Relaxed surfaces of BiCuOTe (P4/nmm)

Miller indices refer to the conventional cell with roughly a = 4.0 Å, c = 9.4 Å. A slab's termination, or an adsorbate's site, needn't be the most stable one. Unless it was free, the lattice is the bulk crystal's, which may come from another functional.

A (102) slab (8 Bi, 8 Cu, 8 O and 8 Te atoms), relaxed in PBEsol:
32
Lattice="3.9968 0 0 0 12.4308 0 0 0 25.173" pbc="T T F"
Te 0.999 5.282 7.328
O 0.999 1.686 7.431
Bi 2.998 2.661 8.147
Bi 0.999 12.044 8.108
Cu 0.999 7.672 8.206
Te 2.998 9.198 8.267
Cu 2.998 6.289 8.649
O 2.998 0.404 8.83
Cu 0.999 5.423 9.986
O 0.999 11.658 10.318
Te 0.999 2.879 10.699
Bi 0.999 9.357 10.987
Bi 2.998 0.078 11.207
Te 2.998 6.648 11.315
O 2.998 10.348 11.832
Cu 2.998 4.096 11.889
Cu 0.999 2.775 13.284
O 0.999 8.954 13.341
Te 0.999 0.223 13.858
Bi 0.999 6.793 13.966
Bi 2.998 9.945 14.186
Te 2.998 3.992 14.474
O 2.998 7.643 14.855
Cu 2.998 1.448 15.187
O 0.999 6.467 16.343
Cu 0.999 0.582 16.524
Te 0.999 10.103 16.906
Bi 0.999 4.21 17.026
Cu 2.998 11.629 16.967
Bi 2.998 7.258 17.065
O 2.998 5.185 17.742
Te 2.998 1.589 17.845

A (101) slab (6 Bi, 6 Cu, 6 O and 6 Te atoms), relaxed in PBEsol with the first 8 atoms held:
24
Lattice="3.9968 0 0 0 10.3248 0 0 0 24.6198" pbc="T T F"
Bi 0.999 1.327 10.915
O 2.998 2.455 11.389
Cu 0.999 7.617 11.389
Te 2.998 9.187 12.048
Te 0.999 5.274 12.572
O 0.999 1.681 13.231
Cu 2.998 6.844 13.231
Bi 2.998 2.809 13.705
Bi 0.999 2.83 7.487
O 2.998 3.872 7.798
Te 2.998 0.337 8.192
Te 0.999 6.716 8.691
Cu 0.999 9.225 8.852
O 0.999 3.23 9.583
Cu 2.998 7.97 9.757
Bi 2.998 4.464 9.984
Bi 0.999 9.997 14.636
Cu 0.999 6.491 14.863
O 2.998 0.906 15.037
Cu 2.998 5.236 15.768
Te 2.998 7.745 15.929
Te 0.999 3.799 16.428
O 0.999 0.264 16.822
Bi 2.998 1.306 17.132

A (100) slab (6 Bi, 6 Cu, 6 O and 6 Te atoms), relaxed in PBEsol with the first 8 atoms held:
24
Lattice="3.9968 0 0 0 9.5199 0 0 0 24.4519" pbc="T T F"
Cu 0.999 0 11.227
Bi 2.998 3.537 11.227
O 0.999 4.76 11.227
Te 2.998 7.817 11.227
Cu 2.998 0 13.225
Te 0.999 1.702 13.225
O 2.998 4.76 13.225
Bi 0.999 5.983 13.225
Te 2.998 7.734 7.065
O 0.999 4.69 7.302
Bi 2.998 3.617 7.412
Cu 0.999 9.008 7.868
Bi 0.999 6.091 9.045
Te 0.999 1.701 9.105
O 2.998 4.736 9.228
Cu 2.998 9.431 9.25
Cu 0.999 0.089 15.202
O 0.999 4.784 15.223
Te 2.998 7.818 15.347
Bi 2.998 3.429 15.407
Cu 2.998 0.512 16.584
Bi 0.999 5.902 17.04
O 2.998 4.83 17.15
Te 0.999 1.786 17.387

A (201) slab (12 Bi, 12 Cu, 12 O and 12 Te atoms), relaxed in PBEsol with the first 20 atoms held:
48
Lattice="3.9968 0 0 0 19.4547 0 0 0 26.6971" pbc="T T F"
Bi 0.999 2.435 11.142
O 2.998 3.632 11.393
O 0.999 13.359 11.393
Bi 2.998 14.556 11.644
Te 0.999 6.624 12.021
Cu 2.998 8.29 12.371
Cu 0.999 18.018 12.371
Te 2.998 0.229 12.72
Bi 0.999 11.752 13.097
O 0.999 3.221 13.349
O 2.998 12.949 13.349
Bi 2.998 4.418 13.6
Te 0.999 15.941 13.977
Cu 0.999 7.88 14.326
Cu 2.998 17.607 14.326
Te 2.998 9.546 14.676
Bi 0.999 1.614 15.053
O 2.998 2.811 15.304
O 0.999 12.538 15.304
Bi 2.998 13.735 15.556
Bi 0.999 3.224 7.46
O 2.998 4.32 7.532
Te 0.999 7.4 7.929
Te 2.998 0.941 8.657
Cu 2.998 8.475 8.979
O 0.999 4.016 9.435
Bi 0.999 12.614 9.368
Bi 2.998 5.35 9.516
O 2.998 13.654 9.563
Cu 0.999 19.099 9.556
Te 0.999 16.619 9.932
Cu 0.999 8.606 10.412
Te 2.998 10.389 10.647
Cu 2.998 18.049 10.704
Cu 0.999 17.576 15.993
Te 0.999 5.781 16.05
Cu 2.998 7.565 16.285
Te 2.998 19.006 16.765
O 0.999 2.516 17.134
Cu 2.998 16.526 17.141
Bi 0.999 10.821 17.181
Bi 2.998 3.556 17.329
O 2.998 12.154 17.262
Cu 0.999 7.695 17.718
Te 0.999 15.23 18.04
Te 2.998 8.77 18.768
O 0.999 11.851 19.165
Bi 2.998 12.947 19.237
